Relaxed structures from a DFT study of Sn on Ge's site at the Lomer edge dislocation in Ge (Fd-3m)

They can include metastable forms and reference structures, such as a clean host or a free molecule. Learned potentials proposed many of the starting structures, and made any amorphous part.

The defect in the dipole's cell (Ge559Sn, charge +2), relaxed in r2SCAN:
560
Lattice="19.962 -20.1924 -2.0262 19.9653 20.1924 1.9898 0 0 16.0607" pbc="T T T"
Ge 20.053 -18.033 -0.019
Ge 22.157 -16.591 -0.023
Ge 18.179 -16.54 -0.019
Ge 20.501 -12.268 -0.022
Ge 24.502 -12.277 -0.022
Ge 16.601 -12.203 -0.017
Ge 12.664 -12.077 -0.014
Ge 26.566 -10.856 -0.02
Ge 10.646 -10.761 -0.009
Ge 14.673 -10.76 -0.016
Ge 18.574 -10.787 -0.019
Ge 22.507 -10.817 -0.024
Ge 8.639 -6.777 -0.006
Ge 12.64 -6.775 -0.013
Ge 16.523 -6.607 -0.018
Ge 20.401 -6.484 -0.024
Ge 24.432 -6.445 -0.026
Ge 28.56 -6.298 -0.029
Ge 32.661 -6.299 -0.031
Ge 10.64 -5.483 -0.008
Ge 6.771 -5.272 -0.006
Ge 14.511 -5.269 -0.011
Ge 18.362 -5.052 -0.02
Ge 22.342 -5.025 -0.024
Ge 34.817 -4.951 -0.029
Ge 26.403 -4.947 -0.025
Ge 30.61 -4.753 -0.008
Ge 9.393 -1.32 -0.009
Ge 11.885 -1.32 -0.007
Ge 5.636 -0.826 -0.002
Ge 15.643 -0.825 -0.015
Ge 1.607 -0.745 0
Ge 19.679 -0.744 -0.019
Ge 23.725 -0.684 -0.022
Ge 37.497 -0.685 -0.034
Ge 27.816 -0.525 -0.013
Ge 33.411 -0.525 -0.018
Ge 19.684 -19.44 1.988
Ge 22.34 -15.159 1.986
Ge 18.368 -15.123 1.988
Ge 20.405 -13.693 1.985
Ge 24.427 -13.741 1.985
Ge 16.529 -13.573 1.99
Ge 10.642 -9.424 1.998
Ge 14.67 -9.42 1.991
Ge 18.574 -9.393 1.988
Ge 22.51 -9.364 1.983
Ge 26.575 -9.341 1.981
Ge 30.609 -9.332 1.979
Ge 8.624 -8.108 2.002
Ge 12.662 -8.105 1.996
Ge 16.601 -7.977 1.991
Ge 20.501 -7.911 1.985
Ge 24.508 -7.913 1.982
Ge 28.585 -7.82 1.979
Ge 10.639 -4.182 1.999
Ge 6.863 -3.911 2.002
Ge 14.416 -3.909 1.995
Ge 18.168 -3.636 1.986
Ge 22.157 -3.591 1.983
Ge 26.273 -3.483 1.981
Ge 34.951 -3.486 1.978
Ge 30.614 -3.231 1.994
Ge 8.866 -2.608 1.999
Ge 12.413 -2.608 2.001
Ge 5.187 -2.222 2.005
Ge 16.094 -2.22 1.993
Ge 20.051 -2.149 1.99
Ge 24.075 -2.101 1.986
Ge 37.147 -2.102 1.973
Ge 28.242 -1.955 1.983
Ge 32.983 -1.956 1.978
Ge 8.275 1.966 2.002
Ge 13.007 1.965 1.997
Ge 4.109 2.11 2.005
Ge 17.176 2.108 1.993
Ge 21.2 2.156 1.99
Ge 25.152 2.233 1.989
Ge 36.073 2.236 1.977
Ge 28.84 2.618 1.978
Ge 32.387 2.618 1.981
Ge 10.639 3.237 1.999
Ge 6.305 3.493 2.001
Ge 14.978 3.49 1.998
Ge 19.095 3.597 1.996
Ge 23.08 3.647 1.994
Ge 26.836 3.917 1.984
Ge 34.391 3.919 1.976
Ge 30.614 4.192 1.981
Ge 8.621 7.825 2
Ge 12.668 7.824 1.999
Ge 16.75 7.911 2
Ge 20.753 7.918 1.994
Ge 24.653 7.984 1.988
Ge 28.59 8.114 1.982
Ge 10.644 9.336 1.999
Ge 14.685 9.333 2.003
Ge 18.745 9.368 1.997
Ge 22.68 9.399 1.991
Ge 26.583 9.428 1.988
Ge 24.725 13.58 1.988
Ge 16.826 13.742 1.996
Ge 20.852 13.701 1.994
Ge 22.889 15.135 1.991
Ge 18.913 15.163 1.993
Ge 20.052 -18.034 3.996
Ge 22.155 -16.593 3.992
Ge 18.179 -16.54 3.993
Ge 20.502 -12.267 3.994
Ge 24.507 -12.271 3.99
Ge 16.602 -12.202 3.998
Ge 12.664 -12.076 4.002
Ge 10.646 -10.76 4.006
Ge 14.674 -10.76 3.999
Ge 18.575 -10.786 3.996
Ge 22.509 -10.816 3.99
Ge 26.573 -10.844 3.989
Ge 8.639 -6.777 4.009
Ge 12.64 -6.775 4.003
Ge 16.524 -6.607 3.998
Ge 20.402 -6.485 3.991
Ge 24.434 -6.445 3.989
Ge 28.562 -6.301 3.988
Ge 32.66 -6.303 3.986
Ge 10.64 -5.483 4.007
Ge 6.771 -5.272 4.01
Ge 14.511 -5.269 4.004
Ge 18.363 -5.052 3.996
Ge 22.343 -5.025 3.992
Ge 34.815 -4.95 3.984
Ge 26.405 -4.947 3.989
Ge 30.611 -4.767 3.986
Ge 9.393 -1.32 4.006
Ge 11.885 -1.32 4.008
Ge 5.635 -0.827 4.013
Ge 15.643 -0.825 4
Ge 1.606 -0.746 4.015
Ge 19.68 -0.744 3.995
Ge 23.727 -0.684 3.992
Ge 37.495 -0.685 3.981
Ge 27.832 -0.54 3.989
Ge 33.395 -0.54 3.984
Ge 7.863 0.55 4.01
Ge 13.417 0.549 4.004
Ge 3.761 0.692 4.012
Ge 17.524 0.691 4.002
Ge 21.571 0.751 3.998
Ge 25.606 0.834 3.994
Ge 35.622 0.836 3.981
Ge 29.367 1.328 3.985
Ge 31.861 1.327 3.987
Ge 10.643 4.772 4.007
Ge 6.439 4.955 4.009
Ge 14.848 4.952 4.005
Ge 18.911 5.029 4.004
Ge 22.887 5.062 3.999
Ge 26.741 5.278 3.99
Ge 34.482 5.281 3.984
Ge 30.613 5.495 3.987
Ge 8.594 6.307 4.008
Ge 12.691 6.305 4.006
Ge 16.821 6.446 4.007
Ge 20.849 6.492 4.003
Ge 24.729 6.615 3.996
Ge 28.612 6.784 3.991
Ge 32.615 6.786 3.984
Ge 14.68 10.848 4.004
Ge 18.745 10.822 4.003
Ge 22.679 10.793 3.998
Ge 26.579 10.768 3.995
Ge 24.651 12.211 3.996
Ge 16.746 12.275 4.004
Ge 20.752 12.274 4
Ge 12.669 12.371 4.003
Ge 19.098 16.597 4.001
Ge 23.079 16.551 3.999
Ge 21.202 18.04 3.997
Ge 19.685 -19.44 6.004
Ge 22.34 -15.159 5.999
Ge 18.365 -15.126 6.003
Ge 20.403 -13.695 6
Ge 24.427 -13.741 5.994
Ge 16.529 -13.573 6.005
Ge 10.642 -9.424 6.013
Ge 14.67 -9.42 6.006
Ge 18.574 -9.393 6.003
Ge 22.51 -9.364 5.998
Ge 26.575 -9.34 5.997
Ge 30.609 -9.332 5.996
Ge 8.624 -8.108 6.018
Ge 12.662 -8.105 6.011
Ge 16.601 -7.977 6.006
Ge 20.501 -7.911 6
Ge 24.508 -7.912 5.997
Ge 28.586 -7.82 5.997
Ge 10.639 -4.182 6.014
Ge 6.863 -3.911 6.018
Ge 14.416 -3.909 6.01
Ge 18.168 -3.636 6.001
Ge 22.157 -3.591 5.998
Ge 26.273 -3.483 5.995
Ge 34.951 -3.487 5.991
Ge 30.614 -3.231 5.979
Ge 8.865 -2.608 6.014
Ge 12.413 -2.608 6.016
Ge 5.187 -2.223 6.02
Ge 16.094 -2.22 6.008
Ge 20.051 -2.15 6.005
Ge 24.075 -2.101 6.001
Ge 37.146 -2.103 5.988
Ge 28.242 -1.956 5.995
Ge 32.983 -1.956 5.99
Ge 8.274 1.965 6.017
Ge 13.007 1.964 6.012
Ge 4.109 2.11 6.02
Ge 17.176 2.108 6.008
Ge 21.201 2.155 6.004
Ge 25.152 2.232 5.997
Ge 36.073 2.236 5.984
Ge 28.841 2.618 5.991
Ge 32.387 2.618 5.994
Ge 10.639 3.236 6.014
Ge 6.305 3.493 6.016
Ge 14.978 3.489 6.013
Ge 19.096 3.595 6.011
Ge 23.081 3.646 6.006
Ge 26.837 3.917 5.998
Ge 34.391 3.919 5.99
Ge 30.614 4.192 5.993
Ge 8.622 7.828 6.014
Ge 12.667 7.826 6.013
Ge 16.745 7.917 6.012
Ge 20.752 7.918 6.009
Ge 24.652 7.985 6.003
Ge 28.59 8.114 5.998
Ge 10.644 9.338 6.013
Ge 14.677 9.345 6.012
Ge 18.743 9.37 6.011
Ge 22.679 9.4 6.006
Ge 26.582 9.428 6.003
Ge 24.725 13.58 6.004
Ge 16.824 13.742 6.011
Ge 20.851 13.701 6.009
Ge 22.888 15.134 6.006
Ge 18.912 15.163 6.008
Ge 20.052 -18.033 8.011
Ge 22.156 -16.591 8.007
Ge 18.176 -16.543 8.01
Ge 20.5 -12.268 8.008
Ge 24.502 -12.277 8.001
Ge 16.601 -12.203 8.013
Ge 12.664 -12.078 8.017
Ge 26.565 -10.856 7.997
Ge 10.646 -10.761 8.021
Ge 14.673 -10.761 8.014
Ge 18.573 -10.787 8.01
Ge 22.507 -10.817 8.004
Ge 8.639 -6.777 8.025
Ge 12.64 -6.775 8.018
Ge 16.523 -6.607 8.013
Ge 20.401 -6.484 8.007
Ge 24.432 -6.445 8.004
Ge 28.561 -6.298 8.005
Ge 32.661 -6.3 8.004
Ge 10.64 -5.483 8.022
Ge 6.771 -5.272 8.025
Ge 14.511 -5.269 8.019
Ge 18.362 -5.052 8.011
Ge 22.342 -5.025 8.007
Ge 34.817 -4.951 7.998
Ge 26.403 -4.947 8.002
Ge 30.611 -4.754 7.981
Ge 9.393 -1.32 8.021
Ge 11.885 -1.32 8.023
Ge 5.636 -0.827 8.028
Ge 15.643 -0.825 8.015
Ge 1.607 -0.745 8.03
Ge 19.679 -0.744 8.01
Ge 23.725 -0.685 8.007
Ge 37.497 -0.686 7.995
Ge 27.817 -0.526 7.991
Ge 33.411 -0.526 7.986
Ge 7.863 0.55 8.025
Ge 13.417 0.549 8.019
Ge 3.761 0.693 8.027
Ge 17.523 0.691 8.017
Ge 21.57 0.75 8.014
Ge 25.598 0.841 8.003
Ge 35.63 0.843 7.99
Ge 29.367 1.329 7.999
Ge 31.862 1.328 8
Ge 10.643 4.772 8.021
Ge 6.438 4.955 8.023
Ge 14.848 4.952 8.019
Ge 18.911 5.028 8.016
Ge 22.889 5.06 8.013
Ge 26.741 5.277 8.005
Ge 34.483 5.28 7.998
Ge 30.613 5.492 8.001
Ge 8.594 6.307 8.021
Ge 12.691 6.305 8.019
Ge 16.822 6.446 8.017
Ge 20.851 6.491 8.017
Ge 24.729 6.614 8.011
Ge 28.612 6.783 8.006
Ge 32.614 6.785 7.999
Ge 14.68 10.849 8.02
Ge 18.745 10.822 8.019
Ge 22.679 10.793 8.013
Ge 26.58 10.768 8.01
Ge 24.651 12.21 8.011
Ge 16.746 12.275 8.019
Ge 20.752 12.274 8.016
Ge 12.669 12.371 8.022
Ge 19.098 16.596 8.016
Ge 23.079 16.551 8.014
Ge 21.202 18.04 8.012
Ge 30.613 -3.128 9.907
Ge 19.684 -19.44 10.018
Ge 22.341 -15.158 10.015
Ge 18.366 -15.126 10.018
Ge 20.403 -13.695 10.015
Ge 24.428 -13.739 10.012
Ge 16.529 -13.573 10.02
Ge 10.642 -9.425 10.028
Ge 14.669 -9.421 10.021
Ge 18.572 -9.394 10.018
Ge 22.506 -9.365 10.012
Ge 26.562 -9.358 10
Ge 30.609 -9.336 10.011
Ge 8.624 -8.108 10.033
Ge 12.662 -8.106 10.026
Ge 16.6 -7.977 10.021
Ge 20.498 -7.912 10.015
Ge 24.504 -7.914 10.011
Ge 28.565 -7.846 9.998
Ge 10.639 -4.182 10.029
Ge 6.863 -3.911 10.033
Ge 14.415 -3.909 10.025
Ge 18.167 -3.636 10.016
Ge 22.156 -3.59 10.013
Ge 26.275 -3.486 10.009
Ge 34.947 -3.489 10.006
Ge 8.866 -2.608 10.029
Ge 12.413 -2.608 10.031
Ge 5.187 -2.222 10.035
Ge 16.094 -2.219 10.023
Ge 20.051 -2.149 10.02
Ge 24.076 -2.101 10.016
Ge 37.144 -2.103 10.003
Ge 28.231 -1.932 9.992
Ge 32.992 -1.934 9.987
Ge 8.274 1.966 10.032
Ge 13.007 1.965 10.027
Ge 4.109 2.11 10.035
Ge 17.176 2.108 10.023
Ge 21.201 2.156 10.02
Ge 25.156 2.229 10.015
Ge 36.069 2.232 10.003
Ge 28.84 2.617 10.006
Ge 32.388 2.617 10.008
Ge 10.639 3.237 10.029
Ge 6.304 3.493 10.031
Ge 14.979 3.49 10.028
Ge 19.095 3.597 10.026
Ge 23.083 3.644 10.023
Ge 26.837 3.917 10.013
Ge 34.391 3.919 10.005
Ge 30.614 4.191 10.009
Ge 8.621 7.825 10.028
Ge 12.668 7.824 10.027
Ge 16.75 7.91 10.023
Ge 20.754 7.917 10.023
Ge 24.653 7.984 10.018
Ge 28.591 8.112 10.013
Ge 10.644 9.336 10.028
Ge 14.686 9.332 10.02
Ge 18.745 9.368 10.025
Ge 22.68 9.399 10.021
Ge 26.583 9.427 10.018
Ge 24.725 13.581 10.019
Ge 16.825 13.742 10.026
Ge 20.851 13.701 10.024
Ge 22.889 15.135 10.021
Ge 18.913 15.163 10.023
Ge 20.052 -18.033 12.027
Ge 22.156 -16.591 12.022
Ge 18.177 -16.542 12.025
Ge 20.501 -12.268 12.024
Ge 24.505 -12.273 12.02
Ge 16.601 -12.203 12.028
Ge 12.664 -12.078 12.032
Ge 10.646 -10.761 12.037
Ge 14.673 -10.761 12.029
Ge 18.574 -10.787 12.026
Ge 22.507 -10.817 12.02
Ge 26.57 -10.85 12.019
Ge 8.641 -6.777 12.04
Ge 12.639 -6.775 12.033
Ge 16.519 -6.608 12.028
Ge 20.39 -6.485 12.022
Ge 24.408 -6.446 12.019
Ge 28.465 -6.373 12.018
Ge 32.758 -6.377 12.016
Ge 10.64 -5.483 12.037
Ge 6.774 -5.272 12.04
Ge 14.509 -5.269 12.034
Ge 18.356 -5.052 12.026
Ge 22.327 -5.025 12.022
Ge 26.371 -4.955 12.019
Ge 34.85 -4.958 12.015
Sn 30.613 -4.754 12.016
Ge 9.393 -1.32 12.037
Ge 11.885 -1.32 12.039
Ge 5.635 -0.826 12.043
Ge 15.643 -0.825 12.03
Ge 1.605 -0.745 12.046
Ge 19.68 -0.744 12.026
Ge 23.728 -0.685 12.023
Ge 37.493 -0.686 12.011
Ge 27.836 -0.536 12.019
Ge 33.391 -0.537 12.015
Ge 13.417 0.55 12.035
Ge 7.862 0.55 12.04
Ge 3.76 0.693 12.043
Ge 17.524 0.692 12.032
Ge 21.571 0.751 12.029
Ge 25.607 0.834 12.024
Ge 35.62 0.836 12.011
Ge 29.368 1.332 12.016
Ge 31.861 1.332 12.017
Ge 10.643 4.773 12.037
Ge 6.438 4.955 12.039
Ge 14.848 4.952 12.035
Ge 18.91 5.03 12.032
Ge 22.889 5.06 12.029
Ge 26.741 5.276 12.02
Ge 34.482 5.279 12.014
Ge 30.613 5.491 12.017
Ge 8.593 6.307 12.037
Ge 12.692 6.305 12.035
Ge 16.821 6.448 12.035
Ge 20.851 6.491 12.033
Ge 24.729 6.614 12.026
Ge 28.612 6.782 12.021
Ge 32.614 6.784 12.015
Ge 14.694 10.83 12.024
Ge 18.749 10.82 12.033
Ge 22.681 10.793 12.028
Ge 26.58 10.767 12.025
Ge 24.653 12.21 12.026
Ge 12.691 12.343 12.021
Ge 16.751 12.273 12.033
Ge 20.755 12.274 12.031
Ge 19.098 16.597 12.031
Ge 23.08 16.551 12.029
Ge 21.202 18.041 12.027
Ge 19.686 -19.44 14.034
Ge 22.341 -15.158 14.031
Ge 18.366 -15.126 14.033
Ge 20.403 -13.694 14.03
Ge 24.428 -13.739 14.028
Ge 16.529 -13.573 14.036
Ge 10.642 -9.425 14.043
Ge 14.67 -9.421 14.036
Ge 18.572 -9.394 14.034
Ge 22.506 -9.365 14.029
Ge 26.563 -9.357 14.037
Ge 30.609 -9.336 14.024
Ge 8.624 -8.108 14.048
Ge 12.662 -8.106 14.042
Ge 16.6 -7.977 14.037
Ge 20.498 -7.912 14.031
Ge 24.504 -7.914 14.028
Ge 28.565 -7.845 14.038
Ge 10.639 -4.182 14.045
Ge 6.864 -3.911 14.048
Ge 14.415 -3.909 14.041
Ge 18.167 -3.636 14.032
Ge 22.156 -3.59 14.029
Ge 26.275 -3.485 14.028
Ge 34.948 -3.489 14.025
Ge 8.866 -2.607 14.044
Ge 12.413 -2.608 14.047
Ge 16.094 -2.219 14.039
Ge 20.05 -2.149 14.035
Ge 24.076 -2.101 14.031
Ge 37.145 -2.103 14.018
Ge 28.231 -1.932 14.047
Ge 32.993 -1.933 14.043
Ge 8.274 1.966 14.047
Ge 13.007 1.965 14.042
Ge 17.176 2.108 14.039
Ge 21.201 2.156 14.035
Ge 25.156 2.229 14.031
Ge 36.07 2.232 14.019
Ge 28.84 2.617 14.025
Ge 32.388 2.617 14.027
Ge 10.639 3.237 14.044
Ge 6.304 3.493 14.046
Ge 14.979 3.49 14.043
Ge 19.095 3.597 14.041
Ge 23.083 3.644 14.038
Ge 26.837 3.917 14.03
Ge 34.391 3.919 14.022
Ge 30.614 4.191 14.026
Ge 8.621 7.825 14.045
Ge 12.669 7.824 14.043
Ge 16.747 7.914 14.042
Ge 20.753 7.917 14.039
Ge 24.653 7.984 14.033
Ge 28.591 8.112 14.028
Ge 10.645 9.333 14.044
Ge 14.681 9.339 14.043
Ge 18.744 9.369 14.041
Ge 22.68 9.399 14.036
Ge 26.583 9.428 14.033
Ge 24.73 13.58 14.034
Ge 16.851 13.74 14.042
Ge 20.863 13.7 14.039
Ge 22.896 15.135 14.036
Ge 18.929 15.163 14.039
Ge 30.614 -3.129 14.125
Ge 5.187 -2.222 14.051
Ge 4.109 2.11 14.051
Ge 13.417 0.55 16.05
Ge 17.523 0.692 16.047
Ge 21.569 0.751 16.044
Ge 25.598 0.841 16.046
Ge 35.63 0.843 16.033
Ge 29.367 1.329 16.033
Ge 31.862 1.329 16.035
Ge 18.91 5.03 16.048
Ge 22.889 5.06 16.044
Ge 26.741 5.277 16.036
Ge 34.483 5.28 16.03
Ge 30.613 5.492 16.033
Ge 20.851 6.491 16.048
Ge 24.729 6.615 16.042
Ge 28.612 6.783 16.037
Ge 32.614 6.784 16.03
Ge 18.748 10.82 16.05
Ge 22.681 10.793 16.044
Ge 26.58 10.767 16.04
Ge 24.653 12.21 16.041
Ge 20.755 12.274 16.046
Ge 19.099 16.597 16.047
Ge 23.08 16.551 16.045
Ge 21.203 18.041 16.043
Ge 7.863 0.55 16.055
Ge 3.761 0.693 16.058
Ge 10.643 4.773 16.052
Ge 6.438 4.955 16.054
Ge 14.848 4.952 16.051
Ge 8.593 6.307 16.053
Ge 12.692 6.305 16.051
Ge 16.821 6.448 16.051
Ge 14.693 10.832 16.061
Ge 12.689 12.345 16.064
Ge 16.751 12.273 16.05
